Relaxed point defects in ScLu3Cr6O24 (C2)

Each is one defect in a periodic cell, named by the atoms that it adds and removes. Nearby atoms may have rearranged, and its site needn't be the most stable one. Unless it was free, the lattice is the bulk crystal's, which may come from another functional.

One interstitial Ag atom (AgCr18Lu9O72Sc3, net moment 0.6 μB), relaxed in r2SCAN with the lattice free:
103
Lattice="-0.0045 -0.0005 -9.8616 9.1688 -0.0006 -4.9272 0.0075 -14.8398 14.7917" pbc="T T T"
O 6.63 -1.726 -11.426
O 3.976 -0.984 -10.791
Cr 3.055 -0.018 -9.846
O 7.157 -4.004 -8.916
O 2.122 -0.966 -8.895
O 8.251 -0.982 -8.888
O 5.598 -1.727 -8.257
Cr 4.584 -2.624 -7.384
Lu 1.529 -2.412 -7.377
Lu 7.647 -2.432 -7.374
O 3.587 -1.7 -6.52
O 6.643 -6.388 -6.398
O 5.615 -3.533 -6.421
O 2.063 -3.982 -5.851
O 0.936 -0.967 -5.858
O 7.043 -0.982 -5.858
O 4.082 -5.822 -5.766
O 8.119 -4.036 -5.847
Lu 9.151 -9.799 -4.877
Sc 6.118 -5.007 -4.91
Cr 3.057 -4.922 -4.916
Cr 0.005 -0.017 -4.908
Cr 6.117 -0.024 -4.91
O 1.962 -5.811 -4.07
O 8.151 -5.823 -4.053
O 7.121 -9.04 -4.018
O 4.111 -4.034 -3.973
O 5.189 -0.98 -3.96
O 3.732 -8.305 -3.398
O 5.59 -6.387 -3.423
O 0.491 -3.558 -3.403
O 6.616 -3.532 -3.398
O 2.536 -1.746 -3.32
O 8.644 -1.7 -3.301
Cr 4.686 -7.345 -2.455
Ag 1.533 -7.38 -2.446
Cr 1.532 -2.656 -2.446
Cr 7.648 -2.623 -2.436
Lu 4.585 -2.431 -2.447
O 0.527 -1.745 -1.573
O 6.602 -11.384 -1.513
O 5.598 -8.302 -1.511
O 3.727 -6.399 -1.486
O 2.572 -3.558 -1.489
O 8.697 -3.524 -1.481
O 4.109 -10.814 -0.925
O 2.001 -9.015 -0.87
O 5.074 -4.004 -0.904
O 8.173 -9.014 -0.843
O 1.102 -5.81 -0.822
O 7.159 -5.806 -0.842
Cr 3.056 -9.913 0.01
Lu 6.12 -9.807 0.02
Sc 3.112 -5.04 0.04
Sc 9.127 -5.04 0.001
Cr 0.007 -4.922 0.024
Cr 6.119 -4.918 0.021
O 2.023 -10.831 0.947
O 4.066 -9.014 0.884
O 5.078 -5.807 0.883
O 7.047 -13.905 0.969
O 8.131 -10.814 0.965
O 0.999 -3.98 0.959
O 0.613 -8.29 1.537
O 2.464 -6.371 1.518
O 8.509 -6.397 1.526
O 3.54 -3.525 1.523
O 3.584 -13.201 1.591
O 5.638 -11.383 1.554
O 6.642 -8.303 1.552
Lu 7.652 -12.455 2.487
Lu 1.535 -12.447 2.484
Cr 4.59 -12.307 2.476
Cr 1.535 -7.328 2.484
Cr 7.554 -7.344 2.496
O 5.597 -13.201 3.362
O 3.535 -11.387 3.401
O 2.458 -8.289 3.431
O 8.509 -8.303 3.438
O 0.604 -6.372 3.451
O 2.138 -13.901 3.995
O 8.252 -13.901 4.008
O 1.048 -10.83 4.02
O 7.176 -10.849 4.03
O 5.118 -9.04 4.057
Lu 3.088 -9.799 4.917
Cr 0.015 -9.912 4.957
Cr 6.122 -9.936 4.951
O 1.07 -9.014 5.837
O 3.992 -13.901 5.894
O 5.068 -10.85 5.87
O 0.528 -13.18 6.533
O 6.647 -13.201 6.541
O 2.581 -11.364 6.483
O 8.709 -11.387 6.501
Lu 4.592 -12.455 7.415
Cr 1.538 -12.283 7.415
Cr 7.654 -12.307 7.426
O 2.547 -13.18 8.297
O 8.66 -13.2 8.312
O 0.495 -11.364 8.346
O 5.198 -13.905 8.933
O 0.937 -13.901 10.835
